Relaxed point defects in VN2Re3 (P-6m2)

Each is one defect in a periodic cell, named by the atoms that it adds and removes. Nearby atoms may have rearranged, and its site needn't be the most stable one. Unless it was free, the lattice is the bulk crystal's, which may come from another functional.

One N vacancy (N23Re36V12), relaxed in r2SCAN:
71
Lattice="-8.3787 -4.8374 0 8.3787 -4.8374 0 0 0 9.7652" pbc="T T T"
V -1.397 -5.643 0.002
V 4.19 -5.643 0.002
V -2.792 -3.224 0.002
V 0 -3.226 0.002
V 2.793 -3.226 0.002
V 5.585 -3.224 0.002
N -1.366 -8.866 1.325
N 0.013 -6.477 1.325
N 2.78 -6.477 1.325
N -5.603 -6.425 1.325
N -2.795 -6.449 1.328
N -4.219 -4.029 1.325
N -1.396 -4.031 1.314
N 1.396 -4.033 1.328
N 4.189 -4.031 1.314
N -2.791 -1.611 1.328
N 0.017 -1.588 1.325
Re 0.036 -8.083 2.707
Re 1.396 -5.658 2.712
Re -6.982 -5.602 2.707
Re -4.202 -5.637 2.712
Re -1.394 -5.642 2.715
Re 4.187 -5.642 2.715
Re -5.622 -3.246 2.707
Re -2.792 -3.228 2.715
Re -0.003 -3.224 2.715
Re 2.796 -3.224 2.715
Re 5.585 -3.228 2.715
Re -1.384 -0.799 2.712
Re -1.388 -8.848 4.89
Re -2.787 -6.454 4.873
Re -0.013 -6.468 4.89
Re 2.806 -6.468 4.89
Re -6.982 -4.031 4.897
Re -4.198 -4.011 4.89
Re -1.396 -4.031 4.88
Re 1.396 -4.024 4.873
Re 4.189 -4.031 4.88
Re -2.799 -1.616 4.873
Re 0.022 -1.615 4.89
Re 2.771 -1.615 4.89
Re -4.188 -5.645 7.035
Re -1.399 -5.642 7.048
Re 1.396 -5.642 7.035
Re 4.192 -5.642 7.048
Re -2.79 -3.224 7.048
Re 0 -3.228 7.048
Re 2.793 -3.228 7.048
Re 5.583 -3.224 7.048
Re -1.398 -0.807 7.035
Re 0.007 -8.066 7.063
Re -6.982 -5.636 7.063
Re -5.593 -3.229 7.063
N -2.793 -6.45 8.437
N 0 -6.446 8.435
N 2.793 -6.446 8.435
N -4.186 -4.033 8.435
N -1.396 -4.031 8.446
N 1.396 -4.032 8.437
N 4.189 -4.031 8.446
N 6.978 -4.033 8.435
N -2.792 -1.612 8.437
N -0.003 -1.615 8.435
N 2.796 -1.615 8.435
N -6.982 -4.031 8.542
V -0.035 -8.042 9.76
V 1.396 -5.656 9.758
V -4.2 -5.637 9.758
V -5.551 -3.205 9.76
V -1.386 -0.8 9.758
V 1.396 -0.847 9.76
